Relaxed point defects in InN4Zr4 (I4/mmm)

Each is one defect in a periodic cell, named by the atoms that it adds and removes. Nearby atoms may have rearranged, and its site needn't be the most stable one. Unless it was free, the lattice is the bulk crystal's, which may come from another functional.

One interstitial H atom (HIn8N32Zr32), relaxed in r2SCAN with the lattice free:
73
Lattice="-6.3893 -6.3648 0.6289 -3.195 9.5539 -0.2417 -0.9046 -16.9686 -12.0332" pbc="T T T"
In -4.243 -10.799 -12.079
In -4.53 -7.638 -12.061
In -4.654 -13.969 -11.785
In -4.916 -20.282 -11.578
In -4.468 -17.179 -11.644
In -7.782 -13.946 -11.607
In -7.563 -17.135 -11.503
In -7.96 -20.385 -11.259
H -6.257 -10.948 -10.765
Zr -2.989 -9.394 -9.402
Zr -6.179 -6.219 -9.369
N -4.575 -4.617 -9.368
Zr -2.988 -12.566 -9.265
N -1.379 -10.977 -9.252
Zr -6.194 -9.437 -9.33
Zr -6.174 -12.512 -9.185
N -4.577 -7.805 -9.227
Zr -9.361 -9.375 -9.073
N -4.576 -14.157 -8.951
N -4.536 -10.97 -9.03
N -7.778 -7.789 -9.032
Zr -6.17 -15.732 -8.948
Zr -9.36 -12.56 -8.925
N -7.798 -10.98 -8.856
N -7.768 -14.162 -8.767
N -2.866 -6.115 -7.289
Zr -4.453 -1.321 -7.276
N -2.859 -9.292 -7.148
N -6.06 -6.108 -7.117
Zr -4.452 -4.515 -7.142
N -2.859 -12.481 -7.008
N -6.059 -9.294 -6.995
Zr -4.455 -7.706 -7.003
Zr -7.653 -4.5 -6.963
N -6.056 -12.476 -6.845
Zr -4.45 -10.875 -6.843
N -9.255 -9.292 -6.795
Zr -7.643 -7.699 -6.822
N -6.054 -15.66 -6.696
Zr -7.644 -10.878 -6.671
Zr -7.643 -14.054 -6.546
Zr -2.733 -2.831 -5.021
N -4.323 1.955 -5.012
Zr -2.733 -6.016 -4.886
N -4.322 -1.231 -4.864
Zr -5.931 -2.829 -4.849
Zr -2.736 -9.197 -4.747
Zr -5.928 -6.015 -4.714
N -4.324 -4.413 -4.747
N -7.522 -1.229 -4.691
Zr -5.929 -9.197 -4.561
N -4.324 -7.596 -4.594
N -7.517 -4.414 -4.559
Zr -9.128 -6.013 -4.535
Zr -5.929 -12.38 -4.422
N -7.519 -7.595 -4.417
N -7.516 -10.779 -4.281
N -2.607 0.458 -2.902
N -2.604 -2.726 -2.769
Zr -4.209 2.033 -2.801
Zr -1.013 -4.334 -2.696
Zr -4.214 -1.146 -2.659
N -5.804 0.457 -2.719
N -2.607 -5.907 -2.613
N -5.812 -2.727 -2.591
Zr -4.203 -4.33 -2.528
Zr -7.406 -1.141 -2.485
Zr -4.207 -7.511 -2.383
N -5.803 -5.906 -2.447
Zr -7.403 -4.328 -2.354
N -8.995 -2.725 -2.403
N -5.798 -9.087 -2.312
Zr -7.404 -7.512 -2.209
